Relaxed structures: In0.625Ga0.375As/In0.1875Al0.8125As0.5625Sb0.4375 on InP(001)

Each layer is strained to the substrate's lattice, and an alloy is one quasirandom cell.

A superlattice of the two layers (Al20As37Ga7In21Sb11), relaxed in r2SCAN:
96
Lattice="8.3226 0 0 0 8.3226 0 0 0 35.9319" pbc="T T T"
In 0.016 0.079 0.666
In 8.305 4.097 0.696
In 4.138 0.006 0.756
Ga 4.175 4.143 0.758
As 2.171 4.145 2.171
As 6.148 4.146 2.179
As 2.05 0.022 2.307
As 6.264 0.017 2.253
In 2.12 2.128 3.84
In 6.205 2.107 3.795
In 2.1 6.202 3.802
In 6.224 6.218 3.761
As 8.3 2.19 5.332
As 8.3 6.136 5.325
As 4.189 2.078 5.441
As 4.188 6.248 5.401
In 8.279 0 6.773
Ga 4.196 4.172 6.763
Ga 8.277 4.164 6.766
Ga 4.204 8.316 6.782
As 2.077 4.166 8.029
As 2.186 0 8.136
As 6.233 4.167 8.205
As 6.135 0.001 8.311
In 2.114 2.118 9.63
Ga 6.203 2.118 9.636
In 2.115 6.209 9.633
Ga 6.203 6.211 9.638
As 8.224 2.082 11.029
As 8.225 6.249 11.023
As 4.256 2.183 11.138
As 4.257 6.146 11.138
In 4.207 0.003 12.608
In 8.278 -0.001 12.605
Ga 4.206 4.165 12.58
In 8.304 4.171 12.592
As 2.205 4.175 14.009
As 6.138 4.174 14.058
As 2.083 8.321 14.125
As 6.243 8.321 14.221
In 2.126 2.121 15.641
In 6.211 2.147 15.676
In 2.143 6.214 15.668
In 6.191 6.187 15.703
As 0.012 2.217 17.173
As 0.008 6.109 17.18
As 4.166 2.097 17.294
As 4.165 6.247 17.355
In 8.262 0.002 18.569
Al 4.248 0.041 18.652
Al 4.161 4.143 18.665
Al 0.007 4.161 18.651
As 2.082 4.14 20.03
As 6.244 4.144 20.009
Sb 2.146 0.029 20.212
As 6.179 0.044 20.162
Al 6.215 6.204 21.385
Al 6.29 2.156 21.506
Al 2.108 6.079 21.525
Al 2.004 2.255 21.613
As 8.281 2.279 22.963
Sb 8.276 6.114 22.985
Sb 4.176 2.153 23.113
Sb 4.211 6.165 23.084
In 8.291 0.131 24.427
Al 8.281 4.078 24.65
Al 4.189 8.307 24.582
Al 4.192 4.169 24.786
As 2.044 4.2 26.029
As 6.272 4.111 26.125
Sb 2.109 8.245 26.136
Sb 6.21 0.026 26.237
Al 1.981 6.079 27.601
Al 6.335 6.078 27.586
In 2.111 2.182 27.709
Al 6.238 2.223 27.699
As 8.308 6.066 29.031
As 8.222 2.211 29.115
Sb 4.173 6.176 29.113
As 4.288 2.158 29.195
Al 4.29 0.105 30.531
In 8.237 8.283 30.46
Al 8.294 4.153 30.586
Al 4.187 4.069 30.708
As 2.041 4.102 31.977
As 6.278 4.141 32.037
Sb 2.166 0.028 32.056
As 6.175 0.022 32.087
Al 2.115 6.094 33.408
Al 6.205 6.225 33.374
Al 6.323 2.102 33.469
Al 1.967 2.199 33.542
As 8.291 2.101 34.932
Sb 8.316 6.234 34.903
Sb 4.162 2.177 35.001
Sb 4.167 6.134 35.025
